Relaxed surfaces of Ta5H3 (P1)

Miller indices refer to the conventional cell with roughly a = 3.5 Å, b = 5.6 Å, c = 5.6 Å, alpha = 84.5°, beta = 72.3°, gamma = 72.7°. A slab's termination, or an adsorbate's site, needn't be the most stable one. Unless it was free, the lattice is the bulk crystal's, which may come from another functional.

A (10-1) slab (18 H and 30 Ta atoms), relaxed in RPBE with the first 30 atoms held:
48
Lattice="7.4773 0 0 -2.3983 11.0274 0 0 0 21.0423" pbc="T T F"
H 2.545 2.809 5.894
H 1.869 4.841 5.945
H 1.339 8.362 5.891
H 4.099 9.471 5.947
H 5.264 3.971 5.963
Ta 2.777 1.115 6.909
Ta 5.616 2.118 6.884
Ta 0.89 3.273 6.907
Ta 3.557 4.394 6.931
Ta 6.286 5.459 6.943
Ta 1.582 6.566 6.926
Ta 4.397 7.618 6.873
Ta -0.35 8.658 6.92
Ta 2.426 9.894 6.916
Ta -2.366 10.989 6.934
H 0.583 10.298 7.331
H 4.972 2.339 8.64
H 3.773 7.852 8.64
H 0.256 3.412 8.677
H -0.943 8.926 8.677
Ta 0.467 1.56 9.242
Ta 3.161 2.668 9.246
Ta -0.732 7.074 9.242
Ta 1.962 8.182 9.246
Ta 5.176 0.52 9.273
Ta 5.971 3.875 9.286
Ta 1.217 4.973 9.33
Ta 3.977 6.034 9.273
Ta 4.772 9.389 9.286
Ta 0.018 10.486 9.33
H 4.145 4.212 9.88
H 2.947 9.724 9.88
Ta 2.884 1.078 11.562
Ta 5.629 2.179 11.571
Ta 0.856 3.237 11.582
Ta 3.53 4.397 11.646
Ta -1.108 5.478 11.587
Ta 1.683 6.594 11.576
Ta 4.431 7.687 11.566
Ta -0.337 8.753 11.583
Ta 2.332 9.904 11.645
Ta -2.307 10.99 11.585
H -0.193 1.687 12.567
H 2.544 2.892 12.6
H 6.634 3.737 12.559
H -1.383 7.208 12.563
H 1.344 8.407 12.611
H 5.438 9.257 12.558

A (10-1) slab with N added as an adsorbate (18 H, 1 N and 30 Ta atoms), relaxed in RPBE with the first 30 atoms held:
49
Lattice="7.4773 0 0 -2.3983 11.0274 0 0 0 21.0423" pbc="T T F"
H 2.545 2.809 5.894
H 1.869 4.841 5.945
H 1.339 8.362 5.891
H 4.099 9.471 5.947
H 5.264 3.971 5.963
Ta 2.777 1.115 6.909
Ta 5.616 2.118 6.884
Ta 0.89 3.273 6.907
Ta 3.557 4.394 6.931
Ta 6.286 5.459 6.943
Ta 1.582 6.566 6.926
Ta 4.397 7.618 6.873
Ta -0.35 8.658 6.92
Ta 2.426 9.894 6.916
Ta -2.366 10.989 6.934
H 0.583 10.298 7.331
H 4.972 2.339 8.64
H 3.773 7.852 8.64
H 0.256 3.412 8.677
H -0.943 8.926 8.677
Ta 0.467 1.56 9.242
Ta 3.161 2.668 9.246
Ta -0.732 7.074 9.242
Ta 1.962 8.182 9.246
Ta 5.176 0.52 9.273
Ta 5.971 3.875 9.286
Ta 1.217 4.973 9.33
Ta 3.977 6.034 9.273
Ta 4.772 9.389 9.286
Ta 0.018 10.486 9.33
H 4.177 4.208 9.902
H 2.945 9.728 9.893
Ta 2.875 1.029 11.581
Ta 5.532 2.144 11.603
Ta 0.754 2.979 11.644
Ta 3.402 4.408 11.59
Ta -1.009 5.432 11.608
Ta 1.711 6.916 11.647
Ta 4.489 7.672 11.583
Ta -0.38 8.831 11.611
Ta -2.329 10.972 11.578
N 1.234 4.967 11.717
Ta 2.342 9.915 11.661
H 2.554 2.78 12.571
H 6.513 3.638 12.564
H -1.36 7.162 12.566
H 5.388 9.256 12.61
H -0.326 1.576 12.666
H 1.277 8.567 12.747

A (10-1) slab with N added as an adsorbate (18 H, 1 N and 30 Ta atoms), relaxed in RPBE with the first 28 atoms held:
49
Lattice="7.4773 0 0 -2.3983 11.0274 0 0 0 21.0423" pbc="T T F"
H 2.539 2.891 5.938
H 1.339 8.406 5.927
H -0.197 1.688 5.973
H 6.63 3.739 5.982
H -1.387 7.209 5.978
H 5.433 9.259 5.984
Ta 3.522 4.4 6.889
Ta 2.324 9.906 6.891
Ta 2.88 1.08 6.979
Ta 5.626 2.18 6.97
Ta 0.853 3.238 6.959
Ta -1.11 5.48 6.954
Ta 1.679 6.596 6.965
Ta 4.427 7.687 6.975
Ta -0.341 8.753 6.958
Ta -2.309 10.992 6.956
H 4.163 4.209 8.64
H 2.964 9.722 8.64
Ta 1.217 4.973 9.212
Ta 0.018 10.486 9.212
Ta 5.176 0.52 9.27
Ta 0.467 1.56 9.301
Ta 3.161 2.668 9.296
Ta 5.971 3.875 9.256
Ta 3.977 6.034 9.27
Ta -0.732 7.074 9.301
Ta 1.962 8.182 9.296
Ta 4.772 9.389 9.256
H 4.989 2.329 9.927
H 0.268 3.401 9.872
H 3.758 7.846 9.93
H -0.929 8.938 9.866
H 0.842 10.483 10.979
Ta 0.067 0.003 11.643
Ta 3.472 4.4 11.624
Ta 1.475 6.612 11.625
Ta 4.53 7.612 11.624
Ta -0.225 9.033 11.632
Ta 2.779 1.135 11.675
Ta 5.601 2.064 11.681
Ta 0.874 3.21 11.656
Ta 6.24 5.152 11.653
Ta 2.529 9.908 11.658
N -0.764 7.091 11.828
H 1.815 4.898 12.596
H 4.181 9.409 12.603
H 2.543 2.843 12.703
H 5.123 3.854 12.653
H 1.407 8.511 12.665

A (10-1) slab with N added as an adsorbate (18 H, 1 N and 30 Ta atoms), relaxed in RPBE with the first 28 atoms held:
49
Lattice="7.4773 0 0 -2.3983 11.0274 0 0 0 21.0423" pbc="T T F"
H 2.539 2.891 5.938
H 1.339 8.406 5.927
H -0.197 1.688 5.973
H 6.63 3.739 5.982
H -1.387 7.209 5.978
H 5.433 9.259 5.984
Ta 3.522 4.4 6.889
Ta 2.324 9.906 6.891
Ta 2.88 1.08 6.979
Ta 5.626 2.18 6.97
Ta 0.853 3.238 6.959
Ta -1.11 5.48 6.954
Ta 1.679 6.596 6.965
Ta 4.427 7.687 6.975
Ta -0.341 8.753 6.958
Ta -2.309 10.992 6.956
H 4.163 4.209 8.64
H 2.964 9.722 8.64
Ta 1.217 4.973 9.212
Ta 0.018 10.486 9.212
Ta 5.176 0.52 9.27
Ta 0.467 1.56 9.301
Ta 3.161 2.668 9.296
Ta 5.971 3.875 9.256
Ta 3.977 6.034 9.27
Ta -0.732 7.074 9.301
Ta 1.962 8.182 9.296
Ta 4.772 9.389 9.256
H -0.932 8.92 9.839
H 4.989 2.335 9.927
H 0.276 3.407 9.865
H 3.78 7.848 9.941
H 0.564 10.344 11.213
Ta 2.777 1.164 11.636
Ta 1.571 6.575 11.621
Ta -0.319 8.663 11.593
Ta 2.408 9.905 11.637
Ta -2.379 10.952 11.599
Ta 5.634 2.063 11.669
Ta 0.842 3.288 11.659
Ta 3.643 4.426 11.668
Ta -1.06 5.447 11.681
Ta 4.437 7.571 11.732
H 2.526 2.91 12.644
H 0.651 5.112 12.634
H 4.082 9.437 12.577
H 6.628 3.482 12.682
N 4.584 5.835 12.72
H 1.336 8.355 12.667

A (10-1) slab with N added as an adsorbate (18 H, 1 N and 30 Ta atoms), relaxed in RPBE with the first 28 atoms held:
49
Lattice="7.4773 0 0 -2.3983 11.0274 0 0 0 21.0423" pbc="T T F"
H 2.539 2.891 5.938
H 1.339 8.406 5.927
H -0.197 1.688 5.973
H 6.63 3.739 5.982
H -1.387 7.209 5.978
H 5.433 9.259 5.984
Ta 3.522 4.4 6.889
Ta 2.324 9.906 6.891
Ta 2.88 1.08 6.979
Ta 5.626 2.18 6.97
Ta 0.853 3.238 6.959
Ta -1.11 5.48 6.954
Ta 1.679 6.596 6.965
Ta 4.427 7.687 6.975
Ta -0.341 8.753 6.958
Ta -2.309 10.992 6.956
H 4.163 4.209 8.64
H 2.964 9.722 8.64
Ta 1.217 4.973 9.212
Ta 0.018 10.486 9.212
Ta 5.176 0.52 9.27
Ta 0.467 1.56 9.301
Ta 3.161 2.668 9.296
Ta 5.971 3.875 9.256
Ta 3.977 6.034 9.27
Ta -0.732 7.074 9.301
Ta 1.962 8.182 9.296
Ta 4.772 9.389 9.256
H 4.984 2.335 9.926
H 0.267 3.418 9.879
H 3.762 7.857 9.906
H -0.916 8.913 9.899
Ta 2.717 1.031 11.601
Ta 3.515 4.378 11.59
Ta 1.579 6.561 11.603
Ta 2.333 9.923 11.633
Ta 5.07 10.991 11.555
Ta 5.601 2.16 11.683
Ta 0.866 3.262 11.658
Ta 6.259 5.524 11.662
Ta 4.265 7.691 11.745
Ta -0.444 8.735 11.721
H 5.822 0.354 12.641
H 2.551 2.784 12.608
H 5.202 3.957 12.584
H 1.854 4.847 12.613
H 0.642 10.252 12.611
N -1.461 7.28 12.708
H 2.566 8.087 12.65

A (10-1) slab (24 H and 40 Ta atoms), relaxed in RPBE with the first 33 atoms held:
64
Lattice="7.4773 0 0 -2.3983 11.0274 0 0 0 24.6614" pbc="T T F"
H 4.93 2.321 7.065
H 0.236 3.405 7.14
H 3.744 7.855 7.068
H -0.944 8.919 7.121
H 1.722 10.036 7.105
Ta 0.527 1.554 8.045
Ta 5.2 0.549 8.069
Ta 3.246 2.615 8.111
Ta 6.035 3.817 8.107
Ta 1.251 4.919 8.121
Ta 4.008 6.108 8.092
Ta -0.652 7.067 8.052
Ta 2.067 8.173 8.09
Ta 4.887 9.335 8.106
Ta 0.046 10.419 8.124
H 4.194 4.253 8.509
H 3.079 9.754 8.626
H -0.088 1.796 9.819
H -1.288 7.31 9.819
H 2.673 2.869 9.855
H 1.474 8.383 9.855
Ta 2.884 1.017 10.42
Ta 5.578 2.126 10.425
Ta 1.685 6.531 10.42
Ta 4.379 7.64 10.425
Ta 0.911 3.332 10.465
Ta 3.634 4.43 10.509
Ta -1.083 5.491 10.451
Ta -0.288 8.846 10.465
Ta 2.435 9.944 10.509
Ta -2.283 11.005 10.451
H 6.58 3.666 11.081
H 5.381 9.18 11.081
H 2.268 1.263 12.225
H 1.063 6.774 12.225
H 5.061 2.311 12.275
H 3.871 7.83 12.277
Ta 5.277 0.477 12.916
Ta 0.488 1.588 12.914
Ta 3.314 2.767 12.9
Ta 6.038 3.858 12.944
Ta 1.322 4.971 12.912
Ta 4.075 5.989 12.897
Ta -0.722 7.098 12.905
Ta 2.118 8.277 12.893
Ta 4.844 9.38 12.943
Ta 0.125 10.484 12.903
H 1.48 3.141 13.485
H 0.275 8.654 13.465
Ta 1.762 6.615 15.137
Ta 2.985 1.099 15.185
Ta 5.692 2.157 15.212
Ta 3.693 4.409 15.217
Ta -0.986 5.481 15.176
Ta 4.492 7.661 15.183
Ta 2.509 9.883 15.181
Ta -2.164 11.001 15.178
Ta 0.879 3.291 15.269
Ta -0.301 8.81 15.253
H 4.635 0.588 16.184
H -0.114 1.784 16.237
H 3.975 2.656 16.17
H 3.393 6.199 16.203
H -1.307 7.286 16.222

A (10-1) slab (24 H and 40 Ta atoms), relaxed in RPBE with the first 33 atoms held:
64
Lattice="7.4773 0 0 -2.3983 11.0274 0 0 0 24.6614" pbc="T T F"
H -0.101 1.786 5.943
H 4.654 0.597 5.998
H 4.002 2.66 6.008
H 3.413 6.203 5.975
H -1.29 7.288 5.953
Ta 0.895 3.29 6.904
Ta -0.282 8.809 6.912
Ta 3.002 1.099 6.994
Ta 5.712 2.154 6.975
Ta 3.721 4.415 6.958
Ta -0.957 5.488 7.002
Ta 1.782 6.609 7.039
Ta 4.514 7.658 6.996
Ta 2.538 9.895 6.994
Ta -2.137 11.007 7.002
H 1.493 3.129 8.684
H 0.289 8.646 8.693
Ta 6.059 3.863 9.226
Ta 4.864 9.381 9.225
Ta 5.301 0.475 9.301
Ta 0.518 1.583 9.296
Ta 3.328 2.79 9.256
Ta 1.334 4.948 9.27
Ta 4.102 5.988 9.301
Ta -0.681 7.097 9.296
Ta 2.129 8.303 9.256
Ta 0.134 10.462 9.27
H 2.329 1.253 9.902
H 5.09 2.327 9.866
H 1.129 6.767 9.902
H 3.891 7.84 9.866
H 6.58 3.666 11.081
H 5.381 9.18 11.081
Ta 2.876 1.005 11.741
Ta 0.906 3.335 11.713
Ta 3.655 4.448 11.689
Ta -1.076 5.476 11.732
Ta 1.688 6.524 11.745
Ta -0.292 8.844 11.712
Ta 2.458 9.962 11.673
Ta -2.278 10.993 11.736
Ta 5.579 2.147 11.755
Ta 4.382 7.657 11.758
H 2.708 2.859 12.221
H 1.514 8.377 12.249
H -0.054 1.783 12.338
H -1.248 7.29 12.337
H 3.085 9.769 13.557
H 4.196 4.266 13.696
Ta 3.232 2.623 14.021
Ta 1.255 4.923 14.049
Ta 0.047 10.422 14.044
Ta 5.202 0.564 14.101
Ta 0.526 1.562 14.126
Ta 6.038 3.819 14.07
Ta 4.01 6.124 14.081
Ta -0.648 7.073 14.118
Ta 2.062 8.184 14.058
Ta 4.89 9.338 14.071
H 0.241 3.413 15.03
H 4.9 2.333 15.096
H 3.729 7.87 15.1
H -0.938 8.922 15.051
H 1.722 10.038 15.058

A (10-1) slab with H added as an adsorbate (25 H and 40 Ta atoms), relaxed in RPBE with the first 33 atoms held:
65
Lattice="7.4773 0 0 -2.3983 11.0274 0 0 0 24.6614" pbc="T T F"
H -0.101 1.786 5.943
H 4.654 0.597 5.998
H 4.002 2.66 6.008
H 3.413 6.203 5.975
H -1.29 7.288 5.953
Ta 0.895 3.29 6.904
Ta -0.282 8.809 6.912
Ta 3.002 1.099 6.994
Ta 5.712 2.154 6.975
Ta 3.721 4.415 6.958
Ta -0.957 5.488 7.002
Ta 1.782 6.609 7.039
Ta 4.514 7.658 6.996
Ta 2.538 9.895 6.994
Ta -2.137 11.007 7.002
H 1.493 3.129 8.684
H 0.289 8.646 8.693
Ta 6.059 3.863 9.226
Ta 4.864 9.381 9.225
Ta 5.301 0.475 9.301
Ta 0.518 1.583 9.296
Ta 3.328 2.79 9.256
Ta 1.334 4.948 9.27
Ta 4.102 5.988 9.301
Ta -0.681 7.097 9.296
Ta 2.129 8.303 9.256
Ta 0.134 10.462 9.27
H 2.329 1.253 9.902
H 5.09 2.327 9.866
H 1.129 6.767 9.902
H 3.891 7.84 9.866
H 6.58 3.666 11.081
H 5.381 9.18 11.081
Ta 2.886 1.013 11.747
Ta 0.916 3.332 11.714
Ta 3.665 4.436 11.709
Ta -1.088 5.469 11.739
Ta 1.696 6.528 11.748
Ta 4.378 7.655 11.749
Ta -0.285 8.847 11.72
Ta 2.457 9.959 11.666
Ta -2.274 10.996 11.743
Ta 5.577 2.148 11.755
H 2.709 2.861 12.271
H -1.261 7.295 12.306
H 1.525 8.38 12.29
H -0.059 1.793 12.35
H 3.073 9.716 13.536
Ta 1.251 4.913 14.049
Ta 0.04 10.434 14.041
Ta 5.203 0.522 14.083
Ta 0.548 1.59 14.127
Ta 3.291 2.713 14.068
Ta 5.981 3.808 14.066
Ta 4.054 6.02 14.073
Ta -0.666 7.11 14.092
Ta 2.081 8.151 14.104
Ta 4.874 9.313 14.073
H 0.218 3.438 15.038
H 4.308 4.289 15.037
H 4.957 2.237 15.08
H 1.001 6.741 15.116
H 3.748 7.811 15.099
H -0.951 8.924 15.052
H 1.713 10.024 15.059

A (10-1) slab with H added as an adsorbate (25 H and 40 Ta atoms), relaxed in RPBE with the first 33 atoms held:
65
Lattice="7.4773 0 0 -2.3983 11.0274 0 0 0 24.6614" pbc="T T F"
H 4.93 2.321 7.065
H 0.236 3.405 7.14
H 3.744 7.855 7.068
H -0.944 8.919 7.121
H 1.722 10.036 7.105
Ta 0.527 1.554 8.045
Ta 5.2 0.549 8.069
Ta 3.246 2.615 8.111
Ta 6.035 3.817 8.107
Ta 1.251 4.919 8.121
Ta 4.008 6.108 8.092
Ta -0.652 7.067 8.052
Ta 2.067 8.173 8.09
Ta 4.887 9.335 8.106
Ta 0.046 10.419 8.124
H 4.194 4.253 8.509
H 3.079 9.754 8.626
H -0.088 1.796 9.819
H -1.288 7.31 9.819
H 2.673 2.869 9.855
H 1.474 8.383 9.855
Ta 2.884 1.017 10.42
Ta 5.578 2.126 10.425
Ta 1.685 6.531 10.42
Ta 4.379 7.64 10.425
Ta 0.911 3.332 10.465
Ta 3.634 4.43 10.509
Ta -1.083 5.491 10.451
Ta -0.288 8.846 10.465
Ta 2.435 9.944 10.509
Ta -2.283 11.005 10.451
H 6.58 3.666 11.081
H 5.381 9.18 11.081
H 2.274 1.267 12.233
H 1.063 6.784 12.227
H 5.073 2.31 12.282
H 3.87 7.822 12.277
Ta 5.277 0.471 12.919
Ta 0.482 1.579 12.914
Ta 3.329 2.77 12.912
Ta 6.043 3.867 12.941
Ta 1.315 4.977 12.91
Ta 4.076 5.984 12.907
Ta -0.723 7.1 12.905
Ta 2.12 8.278 12.906
Ta 4.84 9.376 12.941
Ta 0.124 10.483 12.903
H 1.482 3.144 13.432
H 0.278 8.653 13.465
Ta 1.741 6.612 15.148
Ta 2.985 1.095 15.179
Ta 5.742 2.179 15.212
Ta 0.963 3.256 15.24
Ta 3.699 4.388 15.237
Ta -1 5.455 15.21
Ta 4.47 7.663 15.194
Ta 2.511 9.917 15.2
Ta -2.171 10.985 15.189
Ta -0.299 8.78 15.254
H 4.631 0.699 16.218
H -0.093 1.783 16.247
H 2.638 2.9 16.244
H 5.374 3.992 16.24
H 3.374 6.191 16.206
H -1.333 7.279 16.232

A (10-1) slab (24 H and 40 Ta atoms), relaxed in RPBE with the first 33 atoms held:
64
Lattice="7.4773 0 0 -2.3983 11.0274 0 0 0 24.6614" pbc="T T F"
H -0.101 1.786 5.943
H 4.654 0.597 5.998
H 4.002 2.66 6.008
H 3.413 6.203 5.975
H -1.29 7.288 5.953
Ta 0.895 3.29 6.904
Ta -0.282 8.809 6.912
Ta 3.002 1.099 6.994
Ta 5.712 2.154 6.975
Ta 3.721 4.415 6.958
Ta -0.957 5.488 7.002
Ta 1.782 6.609 7.039
Ta 4.514 7.658 6.996
Ta 2.538 9.895 6.994
Ta -2.137 11.007 7.002
H 1.493 3.129 8.684
H 0.289 8.646 8.693
Ta 6.059 3.863 9.226
Ta 4.864 9.381 9.225
Ta 5.301 0.475 9.301
Ta 0.518 1.583 9.296
Ta 3.328 2.79 9.256
Ta 1.334 4.948 9.27
Ta 4.102 5.988 9.301
Ta -0.681 7.097 9.296
Ta 2.129 8.303 9.256
Ta 0.134 10.462 9.27
H 2.329 1.253 9.902
H 5.09 2.327 9.866
H 1.129 6.767 9.902
H 3.891 7.84 9.866
H 6.58 3.666 11.081
H 5.381 9.18 11.081
Ta 2.885 1.013 11.747
Ta 0.909 3.333 11.717
Ta 3.664 4.437 11.703
Ta -1.088 5.468 11.743
Ta 1.692 6.523 11.745
Ta 4.385 7.651 11.742
Ta -0.29 8.843 11.718
Ta 2.461 9.961 11.67
Ta -2.27 10.994 11.741
Ta 5.574 2.147 11.756
H -0.061 1.79 12.342
H 2.705 2.862 12.268
H -1.249 7.286 12.336
H 1.52 8.376 12.254
H 3.092 9.738 13.55
Ta 1.232 4.922 14.029
Ta 0.051 10.426 14.032
Ta 5.204 0.533 14.081
Ta 0.546 1.581 14.116
Ta 3.283 2.72 14.061
Ta 5.97 3.804 14.06
Ta 4.015 6.028 14.052
Ta -0.654 7.08 14.116
Ta 2.077 8.155 14.059
Ta 4.895 9.313 14.066
H 0.218 3.429 15.014
H 4.289 4.292 15.028
H 1.727 10.032 15.046
H 4.937 2.242 15.085
H 3.752 7.821 15.075
H -0.928 8.92 15.053

A (10-1) slab (24 H and 40 Ta atoms), relaxed in RPBE with the first 33 atoms held:
64
Lattice="7.4773 0 0 -2.3983 11.0274 0 0 0 24.6614" pbc="T T F"
H 4.93 2.321 7.065
H 0.236 3.405 7.14
H 3.744 7.855 7.068
H -0.944 8.919 7.121
H 1.722 10.036 7.105
Ta 0.527 1.554 8.045
Ta 5.2 0.549 8.069
Ta 3.246 2.615 8.111
Ta 6.035 3.817 8.107
Ta 1.251 4.919 8.121
Ta 4.008 6.108 8.092
Ta -0.652 7.067 8.052
Ta 2.067 8.173 8.09
Ta 4.887 9.335 8.106
Ta 0.046 10.419 8.124
H 4.194 4.253 8.509
H 3.079 9.754 8.626
H -0.088 1.796 9.819
H -1.288 7.31 9.819
H 2.673 2.869 9.855
H 1.474 8.383 9.855
Ta 2.884 1.017 10.42
Ta 5.578 2.126 10.425
Ta 1.685 6.531 10.42
Ta 4.379 7.64 10.425
Ta 0.911 3.332 10.465
Ta 3.634 4.43 10.509
Ta -1.083 5.491 10.451
Ta -0.288 8.846 10.465
Ta 2.435 9.944 10.509
Ta -2.283 11.005 10.451
H 6.58 3.666 11.081
H 5.381 9.18 11.081
H 2.264 1.268 12.229
H 1.062 6.785 12.226
H 5.058 2.311 12.277
H 3.864 7.823 12.277
Ta 5.274 0.473 12.917
Ta 0.474 1.581 12.915
Ta 3.314 2.773 12.911
Ta 6.041 3.861 12.937
Ta 1.313 4.978 12.912
Ta 4.07 5.985 12.914
Ta -0.725 7.098 12.904
Ta 2.115 8.283 12.909
Ta 4.836 9.377 12.938
Ta 0.116 10.486 12.908
H 1.467 3.146 13.453
H 0.269 8.653 13.466
Ta 2.961 1.088 15.145
Ta 1.748 6.61 15.146
Ta 5.701 2.189 15.219
Ta 3.683 4.416 15.215
Ta -0.993 5.449 15.202
Ta 4.474 7.679 15.193
Ta 2.491 9.925 15.209
Ta -2.181 10.982 15.18
Ta 0.96 3.265 15.26
Ta -0.304 8.768 15.257
H 4.605 0.706 16.218
H -0.107 1.765 16.235
H 5.375 3.995 16.227
H 3.387 6.21 16.204
H -1.342 7.274 16.233

A (10-1) slab with OH added as an adsorbate (25 H, 1 O and 40 Ta atoms), relaxed in RPBE with the first 33 atoms held:
66
Lattice="7.4773 0 0 -2.3983 11.0274 0 0 0 24.6614" pbc="T T F"
H -0.101 1.786 5.943
H 4.654 0.597 5.998
H 4.002 2.66 6.008
H 3.413 6.203 5.975
H -1.29 7.288 5.953
Ta 0.895 3.29 6.904
Ta -0.282 8.809 6.912
Ta 3.002 1.099 6.994
Ta 5.712 2.154 6.975
Ta 3.721 4.415 6.958
Ta -0.957 5.488 7.002
Ta 1.782 6.609 7.039
Ta 4.514 7.658 6.996
Ta 2.538 9.895 6.994
Ta -2.137 11.007 7.002
H 1.493 3.129 8.684
H 0.289 8.646 8.693
Ta 6.059 3.863 9.226
Ta 4.864 9.381 9.225
Ta 5.301 0.475 9.301
Ta 0.518 1.583 9.296
Ta 3.328 2.79 9.256
Ta 1.334 4.948 9.27
Ta 4.102 5.988 9.301
Ta -0.681 7.097 9.296
Ta 2.129 8.303 9.256
Ta 0.134 10.462 9.27
H 2.329 1.253 9.902
H 5.09 2.327 9.866
H 1.129 6.767 9.902
H 3.891 7.84 9.866
H 6.58 3.666 11.081
H 5.381 9.18 11.081
Ta 5.56 2.152 11.745
Ta 0.924 3.342 11.699
Ta 3.659 4.444 11.697
Ta -1.092 5.472 11.732
Ta 1.694 6.537 11.744
Ta -0.291 8.851 11.715
Ta 2.464 9.947 11.701
Ta -2.286 10.978 11.738
Ta 2.888 1.003 11.759
Ta 4.361 7.663 11.753
H -0.058 1.792 12.264
H 2.715 2.859 12.272
H -1.281 7.309 12.299
H 1.503 8.384 12.287
Ta 5.24 0.471 14.046
Ta 5.963 3.814 14.032
Ta 1.259 4.937 14.027
Ta 0.406 1.639 14.075
Ta 3.237 2.711 14.08
Ta 4.033 5.969 14.061
Ta -0.664 7.158 14.079
Ta 2.109 8.197 14.085
Ta 4.768 9.336 14.069
Ta 0.019 10.456 14.077
H 0.229 3.495 14.987
H 3.777 7.72 15.049
H 6.196 1.936 15.082
H 4.335 4.194 15.089
H 0.986 6.748 15.096
H -1.017 8.947 15.058
H 3.088 9.783 15.08
O 3.535 0.917 15.443
H 3.576 0.886 16.412

A (10-1) slab with OH added as an adsorbate (25 H, 1 O and 40 Ta atoms), relaxed in RPBE with the first 33 atoms held:
66
Lattice="7.4773 0 0 -2.3983 11.0274 0 0 0 24.6614" pbc="T T F"
H 4.93 2.321 7.065
H 0.236 3.405 7.14
H 3.744 7.855 7.068
H -0.944 8.919 7.121
H 1.722 10.036 7.105
Ta 0.527 1.554 8.045
Ta 5.2 0.549 8.069
Ta 3.246 2.615 8.111
Ta 6.035 3.817 8.107
Ta 1.251 4.919 8.121
Ta 4.008 6.108 8.092
Ta -0.652 7.067 8.052
Ta 2.067 8.173 8.09
Ta 4.887 9.335 8.106
Ta 0.046 10.419 8.124
H 4.194 4.253 8.509
H 3.079 9.754 8.626
H -0.088 1.796 9.819
H -1.288 7.31 9.819
H 2.673 2.869 9.855
H 1.474 8.383 9.855
Ta 2.884 1.017 10.42
Ta 5.578 2.126 10.425
Ta 1.685 6.531 10.42
Ta 4.379 7.64 10.425
Ta 0.911 3.332 10.465
Ta 3.634 4.43 10.509
Ta -1.083 5.491 10.451
Ta -0.288 8.846 10.465
Ta 2.435 9.944 10.509
Ta -2.283 11.005 10.451
H 6.58 3.666 11.081
H 5.381 9.18 11.081
H 2.263 1.267 12.221
H 1.044 6.789 12.221
H 5.073 2.297 12.28
H 3.85 7.836 12.275
Ta 5.262 0.463 12.933
Ta 0.48 1.583 12.912
Ta 3.322 2.765 12.898
Ta 6.019 3.876 12.933
Ta 1.315 4.98 12.903
Ta 4.063 5.996 12.908
Ta -0.741 7.1 12.896
Ta 2.102 8.28 12.907
Ta 4.841 9.376 12.943
Ta 0.116 10.478 12.893
H 1.483 3.145 13.392
H 0.259 8.651 13.487
Ta 1.754 6.612 15.146
Ta 2.854 1.104 15.19
Ta 5.653 2.203 15.226
Ta 0.891 3.307 15.181
Ta 3.643 4.376 15.229
Ta -1.022 5.481 15.217
Ta 4.491 7.652 15.191
Ta 2.5 9.886 15.221
Ta -2.168 10.985 15.169
Ta -0.295 8.821 15.287
H 3.976 2.574 16.245
H 3.392 6.198 16.196
H 0.805 10.312 16.219
H -0.742 3.666 16.268
H -1.315 7.3 16.26
O 6.014 0.355 16.524
H 6.058 0.315 17.493

A (10-1) slab (24 H and 40 Ta atoms), relaxed in RPBE with the first 33 atoms held:
64
Lattice="7.4773 0 0 -2.3983 11.0274 0 0 0 24.6614" pbc="T T F"
H 4.93 2.321 7.065
H 0.236 3.405 7.14
H 3.744 7.855 7.068
H -0.944 8.919 7.121
H 1.722 10.036 7.105
Ta 0.527 1.554 8.045
Ta 5.2 0.549 8.069
Ta 3.246 2.615 8.111
Ta 6.035 3.817 8.107
Ta 1.251 4.919 8.121
Ta 4.008 6.108 8.092
Ta -0.652 7.067 8.052
Ta 2.067 8.173 8.09
Ta 4.887 9.335 8.106
Ta 0.046 10.419 8.124
H 4.194 4.253 8.509
H 3.079 9.754 8.626
H -0.088 1.796 9.819
H -1.288 7.31 9.819
H 2.673 2.869 9.855
H 1.474 8.383 9.855
Ta 2.884 1.017 10.42
Ta 5.578 2.126 10.425
Ta 1.685 6.531 10.42
Ta 4.379 7.64 10.425
Ta 0.911 3.332 10.465
Ta 3.634 4.43 10.509
Ta -1.083 5.491 10.451
Ta -0.288 8.846 10.465
Ta 2.435 9.944 10.509
Ta -2.283 11.005 10.451
H 6.58 3.666 11.081
H 5.381 9.18 11.081
H 2.264 1.269 12.224
H 1.045 6.785 12.224
H 5.072 2.308 12.275
H 3.86 7.828 12.278
Ta 5.269 0.468 12.918
Ta 0.48 1.586 12.913
Ta 3.323 2.762 12.901
Ta 6.03 3.872 12.943
Ta 1.317 4.976 12.903
Ta 4.066 5.99 12.911
Ta -0.739 7.106 12.898
Ta 2.107 8.28 12.906
Ta 4.835 9.384 12.939
Ta 0.111 10.483 12.888
H 1.49 3.139 13.412
H 0.26 8.656 13.479
Ta 1.751 6.601 15.149
Ta -2.248 11.019 15.148
Ta 2.94 1.078 15.208
Ta 5.68 2.203 15.2
Ta 0.891 3.302 15.196
Ta 3.653 4.376 15.229
Ta -1.005 5.505 15.216
Ta 4.481 7.656 15.19
Ta 2.502 9.88 15.164
Ta -0.302 8.819 15.276
H 3.99 2.555 16.224
H -0.764 3.679 16.244
H 3.389 6.188 16.194
H 0.813 10.308 16.205
H -1.339 7.326 16.264
